Relaxed surfaces of Bi2S3O12 (C2/c)

Miller indices refer to the conventional cell with roughly a = 17.3 Å, b = 6.8 Å, c = 8.3 Å, beta = 101.5°. A slab's termination, or an adsorbate's site, needn't be the most stable one. Unless it was free, the lattice is the bulk crystal's, which may come from another functional.

A (110) slab (8 Bi, 48 O and 12 S atoms), relaxed in r2SCAN:
68
Lattice="8.3542 0 0 -1.7425 9.1898 0 0 0 28.2939" pbc="T T F"
O 4.322 1.824 7.28
O 0.94 1.032 8.267
O 6.523 2.326 8.285
S 5.061 1.995 8.475
O 4.618 3.242 9.277
O 5.011 0.812 9.385
O -0.811 6.896 9.5
S 0.92 1.554 9.582
O 0.528 3.048 9.646
Bi 6.749 4.2 9.552
O 1.578 7.399 9.881
O 2.324 1.644 10.196
O 4.833 5.703 10.193
S 0.297 6.852 10.428
O 0.04 0.838 10.526
Bi 2.561 3.955 10.765
O 0.517 5.437 10.845
O 4.223 7.899 11.082
Bi 2.295 9.18 11.215
S 4.54 6.468 11.425
O 6.516 3.531 11.629
O 0.045 7.714 11.648
O 4.199 2.799 12.012
O 3.39 5.823 12.088
O 5.965 1.236 12.194
O 5.73 6.534 12.3
S 5.613 2.65 12.435
Bi 6.531 8.792 12.536
O 1.506 3.334 12.587
O 1.948 0.931 12.904
S 1.459 2.187 13.547
O 2.643 8.299 13.561
O 0.019 1.928 13.826
O 5.755 3.034 13.836
O -0.886 7.782 14.457
O 4.85 8.888 14.468
O 2.227 2.517 14.732
S 3.41 8.629 14.747
O 4.663 0.695 15.39
O 3.363 7.483 15.707
Bi 6.692 2.025 15.758
S -0.744 8.166 15.859
O 7.493 4.282 15.994
O 0.647 0.391 16.1
O 1.48 4.993 16.205
O 0.67 8.017 16.281
O 4.825 3.102 16.646
O 6.708 7.286 16.665
S 0.329 4.348 16.869
Bi 2.574 1.636 17.079
O 0.646 2.917 17.212
O 4.352 5.379 17.449
Bi 2.309 6.861 17.529
O 6.572 0.789 17.768
S 4.572 3.964 17.866
O 0.037 5.114 18.101
O 2.545 9.172 18.098
O 3.291 3.417 18.413
O 4.341 7.769 18.647
S 5.691 0.073 18.712
Bi 6.474 6.617 18.742
O 5.68 3.921 18.794
O 1.601 0.815 18.909
O 0.251 7.575 19.017
S -0.192 8.821 19.818
O 5.672 0.594 20.027
O 6.701 8.49 20.009
O 0.547 8.993 21.014

A (20-1) slab (8 Bi, 48 O and 12 S atoms), relaxed in r2SCAN:
68
Lattice="6.8071 0 0 3.4035 10.7974 0 0 0 27.3164" pbc="T T F"
O 0.831 1.178 7.284
O 3.802 1.088 7.821
O 6.593 5.494 7.857
O 9.543 10.189 7.966
O 8.173 7.366 8.098
S 0.598 0.1 8.261
O 5.087 9.923 8.347
O 5.206 2.824 8.827
Bi 7.522 3.131 8.847
S 7.37 6.318 8.772
Bi 7.51 9.595 8.887
S 4.08 1.897 9.007
O 2.914 2.687 9.445
O 0.479 0.849 9.59
O 8.191 5.423 9.621
O 6.449 7.156 9.68
O 4.417 0.887 10.099
O 9.139 9.235 10.546
O 7.213 3.041 11.109
O 3.927 7.499 11.092
O 6.353 9.381 11.166
O 5.51 4.795 11.255
S 2.76 8.241 11.603
Bi 6.041 7.057 11.892
Bi 6.193 0.59 11.95
S 6.301 3.819 12.027
O 8.484 7.34 11.953
O 1.806 0.447 12.249
S 6.227 10.214 12.428
O 5.474 2.802 12.693
O 3.146 9.122 12.738
O 4.111 0.026 12.781
O 7.121 4.589 12.993
O 5.857 9.217 13.464
O 4.353 6.696 13.852
O 6.493 0.527 14.323
O 2.696 5.09 14.536
O 1.333 2.314 14.623
O 7.064 6.791 14.578
S 3.984 5.699 14.888
O 5.001 4.669 15.067
S 0.506 1.297 15.289
Bi 7.421 4.526 15.366
O 8.533 8.573 15.364
Bi 4.169 8.856 15.424
S 7.45 7.673 15.714
O 1.297 0.321 16.061
O 6.402 2.075 16.208
O 3.858 6.532 16.151
O 6.284 8.414 16.224
O 7.878 6.678 16.771
O 2.39 4.229 17.217
O 3.762 8.757 17.637
O 6.328 4.267 17.726
O 8.827 10.49 17.695
O 3.893 2.428 17.871
S 2.727 3.219 18.31
Bi 2.7 6.318 18.429
Bi 6.092 1.985 18.47
O 1.601 2.291 18.489
S 9.647 9.595 18.545
O 5.123 5.99 18.969
S 6.209 5.015 19.055
O 8.844 8.547 19.219
O 7.475 5.724 19.351
O 3.005 4.027 19.496
O 3.618 10.419 19.46
O 5.976 3.938 20.032

A (001) slab (8 Bi, 48 O and 12 S atoms), relaxed in r2SCAN:
68
Lattice="6.8071 0 0 3.4035 8.7124 0 0 0 29.9705" pbc="T T F"
O 8.694 5.957 7.412
O 6.073 0.07 7.457
Bi 4.142 6.355 7.553
O 4.318 3.894 7.675
O 6.423 6.543 7.83
O 7.155 4.261 8.199
S 7.537 5.685 8.291
S 6.552 0.328 8.796
O 7.313 1.596 8.861
S 4.04 3.83 9.122
O 4.139 7.899 9.129
O 2.762 3.164 9.39
O 3.945 5.329 9.494
O 7.862 5.952 9.711
O 5.549 0.258 9.875
O 5.083 3.223 9.933
Bi 7.468 3.297 10.321
Bi 9.497 7.064 11.357
O 1.243 1.371 11.685
O 5.096 7.094 11.654
O 2.399 4.535 11.918
O 7.403 7.348 12.239
O 6.384 5.119 12.277
S 6.17 6.584 12.493
O 6.348 0.068 12.862
S 7.242 1.265 12.914
O 6.39 2.488 12.969
S 2.769 4.653 13.359
O 4.005 3.884 13.605
O 3.011 6.123 13.551
O 5.829 6.684 13.948
O 1.257 1.124 14.127
O 1.709 4.179 14.242
Bi 6.085 4.199 14.513
Bi 4.126 7.855 15.458
O 8.502 7.875 15.728
O 5.55 2.217 15.844
O 4.381 5.37 16.022
O 7.2 5.931 16.419
O 6.205 8.17 16.365
S 7.442 7.401 16.612
O 0.417 0.854 17.002
S 6.372 2.077 17.057
O 7.266 3.274 17.108
S 4.04 5.47 17.478
O 2.808 4.706 17.732
O 3.826 6.935 17.693
O 7.812 7.52 18.052
O 5.564 1.971 18.285
O 5.114 4.96 18.317
Bi 7.52 4.99 18.614
Bi 6.146 0.044 19.649
O 1.724 0.119 20.037
O 1.258 3.084 20.096
O 9.156 6.102 20.26
O 6.266 6.725 20.476
O 4.045 0.178 20.58
O 6.072 4.156 20.841
S 6.171 8.224 20.849
O 6.301 1.745 21.109
S 7.062 3.014 21.174
S 2.674 6.369 21.68
O 3.056 7.793 21.771
O 3.788 5.511 22.14
O 5.892 8.161 22.296
Bi 6.068 5.699 22.417
O 7.541 3.271 22.514
O 8.323 6.097 22.559

A (100) slab (8 Bi, 48 O and 12 S atoms), relaxed in r2SCAN:
68
Lattice="6.8071 0 0 0 8.3542 0 0 0 32.2649" pbc="T T F"
O 6.627 2.021 7.843
O 0.18 6.198 7.843
O 1.322 0.427 8.892
S 0.815 1.829 8.917
O 1.935 2.744 8.882
O 5.485 4.604 8.892
S 5.992 6.006 8.917
O 4.872 6.921 8.882
Bi 4.817 2.551 9.457
Bi 1.99 6.728 9.457
O 6.797 2.012 10.203
O 0.01 6.19 10.203
O 3.957 0.682 10.727
O 2.85 4.859 10.727
O 4.653 3.472 11.499
O 2.154 7.649 11.499
S 3.047 0.439 11.854
S 3.76 4.616 11.854
O 2.245 1.633 12.182
O 4.562 5.81 12.182
O 3.798 0.099 13.095
O 3.009 4.276 13.095
O 0.607 3.324 14.265
O 6.2 7.501 14.265
Bi 2.689 2.374 14.426
O 5.125 2.614 14.421
Bi 4.118 6.551 14.426
O 1.682 6.791 14.421
S 6.175 3.398 15.06
S 0.632 7.575 15.06
O 1.019 0.657 15.212
O 5.788 4.834 15.212
O 3.797 0.185 15.798
O 3.01 4.362 15.798
O 6.414 2.942 16.467
O 0.394 7.119 16.467
O 2.385 2.469 17.053
O 4.422 6.646 17.053
S 2.771 3.906 17.205
S 4.036 8.083 17.205
O 5.086 0.513 17.844
Bi 0.715 0.753 17.839
O 1.721 4.69 17.844
Bi 6.093 4.93 17.839
O 4.011 3.98 18
O 2.796 8.157 18
O 6.412 3.028 19.17
O 0.395 7.205 19.17
O 1.159 1.494 20.083
O 5.648 5.671 20.083
S 0.357 2.688 20.411
S 6.45 6.865 20.411
O 1.25 3.832 20.765
O 5.557 8.009 20.765
O 6.253 2.445 21.538
O 0.554 6.622 21.538
O 3.413 1.114 22.062
O 3.394 5.291 22.062
Bi 5.394 0.576 22.808
Bi 1.413 4.753 22.808
S 2.588 1.298 23.348
S 4.219 5.475 23.348
O 1.469 0.383 23.383
O 2.082 2.7 23.373
O 5.338 4.56 23.383
O 4.725 6.877 23.373
O 3.583 1.106 24.422
O 3.224 5.283 24.422

A (31-2) slab (16 Bi, 96 O and 24 S atoms), relaxed in r2SCAN:
136
Lattice="11.3211 0 0 2.3492 13.2152 0 0 0 27.64" pbc="T T F"
O 8.73 9.317 6.962
O 10.042 11.396 7.124
O 2.934 5.206 7.595
O 3.082 11.714 7.565
S 9.183 10.373 7.796
O 6.547 0.77 8.041
O 9.008 6.578 8.272
O 2.05 0.351 8.52
O 1.384 3.517 8.507
O 8.071 11.032 8.542
S 1.866 4.849 8.582
O 12.129 5.88 8.571
Bi 11.935 11.34 8.551
S 3.818 12.239 8.709
O 12.913 9.113 8.922
O 10.175 9.847 8.887
O 6.768 7.312 9.018
O 3.608 7.815 9.011
O 8.679 0.143 9.124
Bi 4.658 5.858 9.079
S 7.373 0.843 9.237
O 4.942 11.349 9.152
Bi 6.81 12.822 9.185
S 7.97 6.53 9.316
O 7.488 5.107 9.506
O 7.678 2.255 9.568
Bi 10.79 7.453 9.741
O 2.752 12.268 9.832
O 2.697 5.047 9.922
S 2.597 8.521 9.854
O 6.577 0.192 10.339
O 4.006 1.703 10.414
O 5.284 3.781 10.419
O 8.651 6.993 10.572
O 1.858 7.576 10.718
O 3.273 9.536 10.657
O 9.976 4.04 10.791
O 11.916 10.999 10.869
S 4.578 2.744 11.256
Bi 7.657 3.702 11.29
O 4.548 6.453 11.293
O 6.87 11.984 11.283
O 11.209 6.006 11.556
O 10.712 8.969 11.568
S 10.678 4.651 11.936
S 11.007 10.351 11.924
O 9.782 11.134 12.036
Bi 2.768 11.492 11.976
O 4.699 12.871 11.972
O 5.665 2.215 12.138
O 3.545 3.373 12.094
O 10.581 0.264 12.185
O 8.491 1.473 12.189
O 11.875 3.889 12.35
Bi 2.41 5.387 12.317
O 6.645 5.72 12.326
S 5.878 12.093 12.411
S 5.426 6.472 12.54
O 5.714 7.879 12.847
O 5.38 10.74 12.762
O 9.701 4.768 13.044
Bi 8.948 13.213 12.963
S 9.581 0.902 13.057
O 11.847 10.411 13.139
O 6.595 12.726 13.522
O 4.542 5.854 13.558
O 1.906 7.359 13.751
O 3.261 9.391 13.763
O 10.202 1.918 13.889
O 11.195 13.101 13.877
O 7.565 3.424 14.082
O 7.861 9.767 14.118
O 2.609 12.081 14.501
O 2.407 4.509 14.596
S 2.526 8.376 14.583
Bi 5.508 9.279 14.677
O 6.394 1.398 14.793
O 9.076 11.753 14.878
S 6.682 2.805 15.1
S 8.578 10.4 15.229
O 5.462 3.557 15.314
Bi 9.698 3.89 15.323
O 11.554 5.389 15.29
O 8.562 5.905 15.546
O 6.442 7.062 15.502
O 3.616 7.804 15.451
O 12.847 9.013 15.455
O 4.674 11.359 15.604
S 1.429 4.627 15.704
O 9.758 9.621 15.668
Bi 11.689 11.001 15.664
S 3.449 12.142 15.716
O 1.395 0.308 16.072
O 0.898 3.272 16.084
O 7.56 2.825 16.347
Bi 4.45 5.575 16.35
S 7.529 6.533 16.384
O 7.587 10.509 16.357
O 2.131 5.237 16.849
O 2.54 11.494 16.771
O 10.249 1.701 16.922
O 11.183 12.957 16.983
O 3.456 2.284 17.068
O 6.823 5.496 17.221
O 8.101 7.574 17.226
O 5.53 9.086 17.301
O 9.41 4.23 17.718
S 9.51 0.757 17.786
O 11.704 10.224 17.808
Bi 1.317 1.824 17.899
O 4.619 4.17 18.134
O 4.43 7.022 18.072
S 4.138 2.747 18.324
S 4.734 8.435 18.403
O 3.428 9.135 18.516
Bi 7.646 9.67 18.455
O 9.515 11.144 18.488
O 8.5 1.463 18.629
O 5.339 1.966 18.622
Bi 7.449 3.419 18.561
O 10.516 0.165 18.718
O 4.281 12.645 18.753
S 10.638 10.254 18.931
O 11.299 3.398 19.069
S 10.241 4.428 19.058
O 10.723 5.76 19.133
O 10.057 8.927 19.12
Bi 2.522 11.152 19.089
O 6.385 11.461 19.098
O 3.099 2.699 19.368
O 5.56 8.507 19.599
S 5.273 12.12 19.844
O 9.174 4.071 20.045
O 11.375 10.779 20.075
O 4.414 11.097 20.516
O 5.726 13.175 20.678

A (311) slab (12 Bi, 72 O and 18 S atoms), relaxed in r2SCAN with the first 40 atoms held:
102
Lattice="10.7763 0 0 5.0988 12.4162 0 0 0 26.4624" pbc="T T F"
Bi 7.401 9.787 11.043
O 4.698 0.256 11.171
O 7.02 2.144 11.409
O 13.482 9.2 11.425
O 5.029 11.088 11.663
Bi 2.326 1.557 11.791
O 11.857 3.552 11.794
O 8.721 5.613 11.976
O 8.845 0.046 12.083
S 12.174 4.984 12.068
O 2.823 5.158 12.407
O 6.058 8.311 12.484
O 11.484 8.345 12.452
O 11.041 0.925 12.563
S 15.303 12.128 12.616
S 12.753 9.017 12.694
Bi 6.468 0.447 12.843
O 7.677 11.68 12.824
O 8.749 9.601 13.071
O 4.799 2.064 13.203
O 11.404 5.449 13.259
O 12.553 10.327 13.392
Bi 9.735 7.066 13.619
O 13.625 8.248 13.639
S 5.999 7.8 13.846
S 8.549 10.911 13.768
O 5.162 6.587 13.9
O 9.817 11.584 14.011
O 15.244 11.618 13.979
O 2.604 2.354 14.056
S 4.029 2.528 14.394
O 7.358 7.466 14.38
O 7.482 1.899 14.486
O 4.346 3.96 14.669
Bi 3.101 5.955 14.671
O 5.497 8.841 14.799
O 7.819 10.728 15.037
O 9.183 5.368 15.053
O 11.505 7.256 15.291
Bi 13.901 10.141 15.42
O 5.271 9.544 7.238
O 1.744 0.84 7.82
O 4.431 3.558 7.958
O 5.259 7.335 8.218
S 5.539 8.805 8.425
Bi 6.103 5.308 8.633
O 2.247 4.224 8.815
O 6.954 8.92 8.916
O 10.441 12.054 8.869
O 15.756 12.172 8.925
S 1.139 0.508 9.059
S 3.625 3.823 9.155
O 7.305 3.342 9.329
O 8.231 1.126 9.537
Bi 10.778 3.928 9.591
O 9.051 5.807 9.57
O 4.679 9.238 9.594
O 4.336 5.023 9.817
O 0.823 1.798 9.88
O 3.623 2.728 10.125
Bi 14.077 11.006 10.069
O 7.135 12.226 10.05
S 7.915 2.353 10.246
S 10.315 11.623 10.219
O 9.46 10.398 10.35
O 6.863 6.174 10.519
O 9.188 2.969 10.805
O 11.712 5.677 10.845
S 8.338 6.334 10.751
O 11.661 11.296 10.855
O 8.639 7.77 10.977
O 12.663 12.158 15.485
O 4.49 1.835 15.618
O 9.641 8.632 15.607
S 7.865 1.178 15.711
O 7.015 4.543 15.657
O 9.34 1.339 15.943
O 11.842 9.53 16.113
S 8.288 5.159 16.217
S 10.986 8.305 16.243
O 12.58 4.784 16.337
O 3.391 7.702 16.412
Bi 7.225 8.922 16.394
O 1.091 2.489 16.645
O 4.603 5.714 16.582
O 7.151 1.705 16.893
Bi 5.425 3.584 16.871
O 7.972 6.386 16.925
O 5.846 10.69 16.869
O 8.898 4.17 17.133
S 1.801 3.689 17.308
S 4.288 7.004 17.404
O 5.546 7.757 17.538
O 14.348 11.009 17.546
O 3.18 3.288 17.647
O 10.86 7.874 17.593
Bi 10.1 2.204 17.83
S 4.987 11.124 18.037
O 0.167 0.177 18.244
O 11.772 3.954 18.504
O 3.682 6.672 18.643
O 5.254 10.385 19.225

A (10-1) slab (12 Bi, 72 O and 18 S atoms), relaxed in r2SCAN:
102
Lattice="6.8071 0 0 0 17.7534 0 0 0 29.2665" pbc="T T F"
O 4.277 5.059 7.183
O 0.361 5.216 7.797
O 1.907 7.103 7.905
Bi 4.193 7.286 8.117
O 2.741 3.703 8.488
S 4.047 4.359 8.47
S 0.749 6.419 8.525
O 6.441 7.4 8.574
O 5.1 3.441 8.866
O 2.394 9.8 9.384
O 1.278 1.224 9.511
O 4.042 5.566 9.464
Bi 0.693 3.486 9.698
O 1.105 5.998 9.922
O 3.999 8.139 10.158
O 6.482 17.239 10.185
S 3.084 9.343 10.547
S 0.56 0.54 10.631
O 6.57 1.734 11.223
O 3.966 10.362 11.152
O 0.904 13.049 11.155
O 2.358 3.767 11.267
O 2.224 8.729 11.608
O 1.483 0.036 11.658
O 6.374 4.289 11.817
O 3.868 13.22 11.761
Bi 2.799 6.487 11.852
Bi 0.744 15.372 11.974
O 5.215 6.412 12.105
O 5.233 15.206 12.103
O 6.228 11.59 12.405
O 3.982 2.447 12.451
S 0.657 12.396 12.455
S 2.793 3.3 12.632
S 4.12 14.405 12.63
S 6.229 5.532 12.668
O 2.933 15.274 12.692
O 0.703 6.239 12.78
O 1.746 11.518 12.886
Bi 4.109 11.417 13.191
O 1.727 2.584 13.315
O 3.148 4.557 13.342
Bi 6.082 2.383 13.394
O 0.508 13.549 13.431
O 5.6 0.08 13.505
O 4.725 8.969 13.693
O 5.847 4.998 14
O 3.09 7.174 14.017
O 4.427 13.842 13.976
O 0.515 16.198 14.074
S 6.345 17.188 14.614
S 3.866 8.296 14.652
O 0.313 0.557 15.25
O 2.889 9.286 15.192
O 4.364 2.733 15.266
O 5.783 11.643 15.29
O 5.485 16.515 15.574
O 4.611 7.651 15.762
O 2.896 11.935 15.836
O 0.256 3.174 15.925
Bi 4.129 5.348 15.872
O 1.676 5.147 15.951
Bi 6.101 14.067 16.075
O 1.657 13.967 16.381
O 2.701 1.492 16.486
S 3.981 2.199 16.598
S 0.611 4.431 16.635
O 0.471 10.211 16.574
S 6.09 11.079 16.636
O 6.228 5.284 16.816
S 2.747 13.089 16.812
O 3.983 13.895 16.862
O 4.995 1.319 17.162
O 4.977 10.278 17.163
Bi 2.66 10.113 17.292
Bi 0.605 1.244 17.415
O 3.837 3.442 17.45
O 6.343 12.264 17.505
O 1.921 7.695 17.609
O 1.18 16.756 17.658
O 1.046 3.964 18
O 3.641 5.997 18.043
O 2.499 12.435 18.111
O 6.245 15.122 18.115
S 2.843 7.191 18.636
S 0.32 16.141 18.719
O 3.729 8.246 19.081
O 6.212 17.345 19.108
O 2.299 1.733 19.345
Bi 2.71 4.245 19.569
O 6.169 2.165 19.803
O 2.126 6.507 19.756
O 1.01 15.685 19.883
O 5.111 4.29 20.401
O 3.77 0.331 20.693
S 2.655 1.312 20.741
S 6.164 3.372 20.796
O 0.663 4.028 20.778
Bi 6.018 0.445 21.149
O 1.497 0.628 21.362
O 3.043 2.515 21.47
O 5.933 2.672 22.083

A (111) slab (12 Bi, 72 O and 18 S atoms), relaxed in r2SCAN with the first 64 atoms held:
102
Lattice="9.3536 0 0 -0.9206 10.7369 0 0 0 31.6932" pbc="T T F"
O 3.032 2.981 11.499
O 0.586 3.107 11.548
O 3.792 9.311 11.646
Bi 2.311 7.509 11.944
S 1.868 3.721 12.021
O 7.917 5.265 12.064
O 5.122 0.813 12.318
O 6.062 9.961 12.257
O 1.806 0.554 12.386
S 4.614 10.154 12.562
O 4.368 6.668 12.892
S 8.179 6.02 13.304
O 7.359 7.223 13.342
O 7.797 1.891 13.385
O 0.281 6.345 13.436
O -0.835 10.068 13.423
O 1.923 3.785 13.474
O 1.44 9.19 13.517
S 0.621 10.393 13.556
O 4.432 9.745 13.968
S 4.185 6.258 14.297
O 4.598 4.863 14.541
O 7.914 5.122 14.473
O 2.737 6.452 14.602
O 1.803 0.411 14.796
S 7.852 1.955 14.839
Bi 6.489 8.903 14.916
O 5.008 7.102 15.214
O -0.22 2.569 15.311
O 6.688 2.695 15.36
Bi 1.012 5.055 15.376
O 7.868 0.592 15.46
O -0.625 9.187 16.233
Bi 6.231 4.724 16.317
O 0.555 7.084 16.333
O 7.463 7.21 16.382
O 2.236 2.677 16.479
Bi 0.754 0.876 16.778
S -0.609 7.825 16.854
O 5.44 9.368 16.897
O 4.506 3.327 17.091
O 8.683 4.657 17.22
O 2.645 4.916 17.152
S 3.058 3.521 17.396
O 2.812 0.034 17.725
S 5.702 10.123 18.137
O 5.803 0.589 18.176
O 5.32 5.994 18.219
O 6.962 3.434 18.257
O -0.554 7.888 18.308
O 7.158 10.448 18.27
O -0.116 2.556 18.351
S 8.418 3.759 18.39
O 2.875 3.111 18.801
S 1.708 10.362 19.131
O 5.437 9.225 19.307
O 2.121 8.967 19.375
O 0.26 10.555 19.436
O 8.68 4.514 19.629
Bi 4.932 2.27 19.749
S 5.375 6.058 19.672
O 3.451 0.468 20.047
O 6.657 6.672 20.145
O 4.211 6.798 20.194
O 0.771 1.35 7.326
S 1.366 1.908 8.481
O 2.866 1.96 8.481
O 7.222 3.082 8.472
O 0.076 8.469 8.516
O 0.884 3.306 8.768
O 7.219 0.82 9.515
S 6.749 2.223 9.555
O 5.295 2.283 9.72
O 1.112 1.078 9.757
S 0.211 8.509 9.93
Bi 8.805 4.408 10.075
O 1.535 9.136 10.394
Bi 3.433 1.015 10.501
O 0.322 7.139 10.568
O 8.446 9.221 10.619
O 7.441 2.812 10.81
Bi 8.737 0.52 11.412
O 1.88 5.068 11.388
O 5.363 4.712 20.305
Bi 7.86 9.259 20.281
O -0.198 6.967 20.883
O 8.151 0.558 21.074
O 6.921 2.64 21.126
Bi 3.81 8.764 21.192
O 5.708 0.643 21.3
Bi 7.792 5.372 21.618
S 7.032 1.27 21.763
O 6.131 8.701 21.936
O 1.948 7.496 21.973
S 0.494 7.556 22.139
O 0.024 8.959 22.178
O 6.359 6.473 22.926
O 7.167 1.31 23.177
O 0.021 6.697 23.221
O 4.377 7.819 23.212
S 5.877 7.871 23.212
O 6.472 8.429 24.367
